Relaxed structures: P63/mmc WSe2(0001) on I4/mcm SrS2(112)

11 cells of WSe2(0001) on 2 of SrS2(112), with [5-4-10] along [1-10]; the film is strained by +0.7% and −4.8% in the plane and +1.5% along its normal. The learned potential PET-MAD placed the film on the substrate, for up to three pairs of terminations. DFT then relaxed up to 6 Å on each side of the interface, with the rest of the substrate held and the rest of the film rigid, and the same atoms of each slab alone.

The interface (56 S, 88 Se, 28 Sr and 44 W atoms), relaxed in r2SCAN+rVV10:
216
Lattice="0 8.6307 0 -11.5234 0 0 0 0 57.6" pbc="T T F"
S -6.879 6.473 6.558
S -1.118 6.473 6.558
S -7.822 1.102 7.282
S -2.06 1.102 7.282
S -7.817 3.219 7.282
S -2.055 3.219 7.282
Sr -10.738 4.351 7.376
Sr -4.976 4.351 7.376
Sr -10.742 8.599 7.377
Sr -4.98 8.599 7.377
S -8.483 6.478 7.923
S -2.721 6.478 7.923
S -10.265 2.158 9.454
S -4.503 2.158 9.454
Sr -8.138 0.006 10.138
Sr -2.377 0.006 10.138
Sr -8.141 4.313 10.137
Sr -2.379 4.313 10.137
S -11.011 5.419 10.162
S -5.25 5.419 10.162
S -11.007 7.526 10.161
S -5.245 7.526 10.161
S -6.073 2.159 10.868
S -0.312 2.159 10.868
S -7.715 6.473 12.315
S -1.953 6.473 12.315
Sr -11.383 0 13.012
Sr -5.621 0 13.012
S -8.502 1.106 13.012
S -2.74 1.106 13.012
S -8.502 3.209 13.012
S -2.74 3.209 13.012
Sr -11.383 4.315 13.012
Sr -5.621 4.315 13.012
S -9.29 6.473 13.709
S -3.528 6.473 13.709
S -10.947 2.158 15.175
S -5.185 2.158 15.175
Sr -8.854 0 15.871
Sr -3.092 0 15.871
Sr -8.854 4.315 15.871
Sr -3.092 4.315 15.871
S -5.973 5.422 15.871
S -0.211 5.422 15.871
S -5.973 7.524 15.871
S -0.211 7.524 15.871
S -6.76 2.158 16.568
S -0.998 2.158 16.568
S -8.417 6.473 18.034
S -2.656 6.473 18.034
Sr -6.324 0 18.731
Sr -0.562 0 18.731
S -9.205 1.106 18.731
S -3.443 1.106 18.731
S -9.205 3.209 18.731
S -3.443 3.209 18.731
Sr -6.324 4.315 18.731
Sr -0.562 4.315 18.731
S -9.992 6.473 19.427
S -4.231 6.473 19.427
S -5.875 2.163 20.886
S -0.116 2.152 20.894
Sr -3.803 0.007 21.616
Sr -9.557 4.306 21.596
Sr -3.787 4.325 21.58
S -6.678 5.421 21.563
S -0.915 5.423 21.578
S -6.682 7.532 21.567
S -0.922 7.535 21.593
Sr -9.556 8.621 21.584
S -7.451 2.155 22.288
S -1.682 2.159 22.311
S -9.105 6.453 23.728
S -3.362 6.483 23.769
Sr -7.013 0.018 24.395
Sr -1.216 0.002 24.432
S -9.901 1.063 24.398
S -9.916 3.173 24.443
S -4.123 3.253 24.378
Sr -6.973 4.3 24.378
Sr -1.211 4.322 24.384
S -4.193 1.142 24.452
S -5.113 6.496 24.918
S -10.783 6.47 24.992
Se -2.663 0.469 27.721
Se -11.064 1.27 27.724
Se -7.908 2.045 27.703
Se -4.774 2.825 27.717
Se -1.619 3.622 27.738
Se -10.009 4.413 27.724
Se -6.865 5.182 27.72
Se -3.694 5.957 27.72
Se -8.965 7.536 27.701
Se -5.82 8.335 27.721
Se -0.592 6.75 27.754
W -9.289 0.738 29.397
W -6.145 1.534 29.416
W -3.01 2.306 29.406
W -11.37 3.104 29.423
W -8.25 3.878 29.409
W -5.084 4.666 29.402
W -1.956 5.451 29.447
W -10.329 6.239 29.417
W -7.197 7.027 29.404
W -4.049 7.792 29.398
W -0.905 8.594 29.431
Se -2.686 0.473 31.1
Se -11.043 1.264 31.104
Se -7.918 2.043 31.094
Se -4.768 2.835 31.1
Se -1.628 3.599 31.108
Se -9.999 4.406 31.112
Se -6.863 5.184 31.084
Se -3.731 5.972 31.112
Se -0.57 6.758 31.12
Se -8.953 7.546 31.098
Se -5.815 8.321 31.091
Se -7.677 0.182 34.462
Se -4.535 0.966 34.462
Se -1.392 1.751 34.462
Se -9.772 2.536 34.462
Se -6.63 3.32 34.462
Se -3.487 4.105 34.462
Se -0.344 4.889 34.462
Se -8.725 5.674 34.462
Se -5.582 6.459 34.462
Se -2.439 7.243 34.462
Se -10.82 8.028 34.462
W -9.443 0.7 36.153
W -6.3 1.485 36.153
W -3.158 2.27 36.153
W -0.015 3.054 36.153
W -8.396 3.839 36.153
W -5.253 4.623 36.153
W -2.11 5.408 36.153
W -10.491 6.193 36.153
W -7.348 6.977 36.153
W -4.205 7.762 36.153
W -1.062 8.546 36.153
Se -7.677 0.182 37.844
Se -4.535 0.967 37.844
Se -1.392 1.751 37.844
Se -9.773 2.536 37.844
Se -6.63 3.321 37.844
Se -3.487 4.105 37.844
Se -0.344 4.89 37.844
Se -8.725 5.675 37.844
Se -5.582 6.459 37.844
Se -2.44 7.244 37.844
Se -10.82 8.028 37.844
Se -9.462 0.702 41.1
Se -6.319 1.486 41.1
Se -3.176 2.271 41.1
Se -0.034 3.055 41.1
Se -8.414 3.84 41.1
Se -5.272 4.625 41.1
Se -2.129 5.409 41.1
Se -10.509 6.194 41.1
Se -7.367 6.978 41.1
Se -4.224 7.763 41.1
Se -1.081 8.548 41.1
W -7.696 0.184 42.791
W -4.553 0.969 42.791
W -1.411 1.753 42.791
W -9.791 2.538 42.791
W -6.648 3.322 42.791
W -3.506 4.107 42.791
W -0.363 4.891 42.791
W -8.743 5.676 42.791
W -5.601 6.461 42.791
W -2.458 7.245 42.791
W -10.839 8.03 42.791
Se -9.46 0.701 44.482
Se -6.317 1.486 44.482
Se -3.175 2.271 44.482
Se -0.032 3.055 44.482
Se -8.413 3.84 44.482
Se -5.27 4.625 44.482
Se -2.127 5.409 44.482
Se -10.508 6.194 44.482
Se -7.365 6.978 44.482
Se -4.222 7.763 44.482
Se -1.079 8.547 44.482
Se -7.674 0.19 47.822
Se -4.531 0.975 47.822
Se -1.388 1.76 47.822
Se -9.769 2.544 47.822
Se -6.626 3.329 47.822
Se -3.484 4.114 47.822
Se -0.341 4.898 47.822
Se -8.721 5.683 47.822
Se -5.579 6.467 47.822
Se -2.436 7.252 47.822
Se -10.817 8.037 47.822
W -9.441 0.709 49.508
W -6.298 1.494 49.508
W -3.155 2.279 49.508
W -0.012 3.063 49.508
W -8.393 3.848 49.508
W -5.25 4.632 49.508
W -2.108 5.417 49.508
W -10.488 6.202 49.508
W -7.345 6.986 49.508
W -4.203 7.771 49.508
W -1.06 8.555 49.508
Se -7.674 0.19 51.198
Se -4.531 0.975 51.198
Se -1.388 1.759 51.198
Se -9.769 2.544 51.198
Se -6.626 3.329 51.198
Se -3.484 4.113 51.198
Se -0.341 4.898 51.198
Se -8.722 5.682 51.198
Se -5.579 6.467 51.198
Se -2.436 7.252 51.198
Se -10.817 8.036 51.198

The strained slab of P63/mmc WSe2(0001) alone (88 Se and 44 W atoms), relaxed in r2SCAN+rVV10:
132
Lattice="0 8.6307 0 -11.5234 0 0 0 0 38.4" pbc="T T F"
Se -2.67 0.487 7.472
Se -11.051 1.272 7.472
Se -7.908 2.056 7.472
Se -4.765 2.841 7.473
Se -1.623 3.626 7.472
Se -10.003 4.41 7.472
Se -6.861 5.195 7.472
Se -3.718 5.979 7.472
Se -0.575 6.764 7.472
Se -8.956 7.548 7.472
Se -5.813 8.333 7.472
W -9.284 0.753 9.16
W -6.141 1.538 9.16
W -2.998 2.322 9.16
W -11.379 3.107 9.16
W -8.236 3.891 9.16
W -5.093 4.676 9.16
W -1.951 5.461 9.16
W -10.331 6.245 9.16
W -7.188 7.03 9.16
W -4.046 7.814 9.16
W -0.903 8.599 9.16
Se -2.67 0.487 10.847
Se -11.05 1.272 10.847
Se -7.908 2.056 10.848
Se -4.765 2.841 10.847
Se -1.622 3.626 10.848
Se -10.003 4.41 10.847
Se -6.86 5.195 10.847
Se -3.717 5.98 10.848
Se -0.575 6.764 10.847
Se -8.955 7.549 10.847
Se -5.812 8.333 10.847
Se -7.634 0.227 14.134
Se -4.491 1.011 14.134
Se -1.348 1.796 14.134
Se -9.729 2.58 14.134
Se -6.586 3.365 14.134
Se -3.443 4.15 14.134
Se -0.301 4.934 14.134
Se -8.681 5.719 14.134
Se -5.539 6.503 14.134
Se -2.396 7.288 14.134
Se -10.777 8.073 14.134
W -9.4 0.745 15.825
W -6.257 1.53 15.825
W -3.114 2.314 15.825
W -11.495 3.099 15.825
W -8.352 3.884 15.825
W -5.209 4.668 15.825
W -2.067 5.453 15.825
W -10.447 6.237 15.825
W -7.304 7.022 15.825
W -4.162 7.807 15.825
W -1.019 8.591 15.825
Se -7.634 0.227 17.516
Se -4.491 1.012 17.516
Se -1.349 1.796 17.516
Se -9.729 2.581 17.516
Se -6.587 3.365 17.516
Se -3.444 4.15 17.516
Se -0.301 4.935 17.516
Se -8.682 5.719 17.516
Se -5.539 6.504 17.516
Se -2.396 7.288 17.516
Se -10.777 8.073 17.516
Se -9.418 0.746 20.772
Se -6.276 1.531 20.772
Se -3.133 2.316 20.772
Se -11.514 3.1 20.772
Se -8.371 3.885 20.772
Se -5.228 4.669 20.772
Se -2.085 5.454 20.772
Se -10.466 6.239 20.772
Se -7.323 7.023 20.772
Se -4.181 7.808 20.772
Se -1.038 8.592 20.772
W -7.653 0.229 22.463
W -4.51 1.013 22.463
W -1.367 1.798 22.463
W -9.748 2.583 22.463
W -6.605 3.367 22.463
W -3.462 4.152 22.463
W -0.32 4.936 22.463
W -8.7 5.721 22.463
W -5.557 6.505 22.463
W -2.415 7.29 22.463
W -10.795 8.075 22.463
Se -9.417 0.746 24.154
Se -6.274 1.531 24.154
Se -3.131 2.315 24.154
Se -11.512 3.1 24.154
Se -8.369 3.885 24.154
Se -5.226 4.669 24.154
Se -2.084 5.454 24.154
Se -10.464 6.239 24.154
Se -7.322 7.023 24.154
Se -4.179 7.808 24.154
Se -1.036 8.592 24.154
Se -7.63 0.235 27.494
Se -4.488 1.02 27.494
Se -1.345 1.804 27.494
Se -9.726 2.589 27.494
Se -6.583 3.374 27.494
Se -3.44 4.158 27.494
Se -0.297 4.943 27.494
Se -8.678 5.728 27.494
Se -5.535 6.512 27.494
Se -2.393 7.297 27.494
Se -10.773 8.081 27.494
W -9.397 0.754 29.18
W -6.255 1.539 29.18
W -3.112 2.323 29.18
W -11.492 3.108 29.18
W -8.35 3.893 29.18
W -5.207 4.677 29.18
W -2.064 5.462 29.18
W -10.445 6.246 29.18
W -7.302 7.031 29.18
W -4.159 7.816 29.18
W -1.017 8.6 29.18
Se -7.63 0.235 30.87
Se -4.488 1.02 30.87
Se -1.345 1.804 30.87
Se -9.726 2.589 30.87
Se -6.583 3.373 30.87
Se -3.44 4.158 30.87
Se -0.297 4.943 30.87
Se -8.678 5.727 30.87
Se -5.535 6.512 30.87
Se -2.393 7.296 30.87
Se -10.773 8.081 30.87
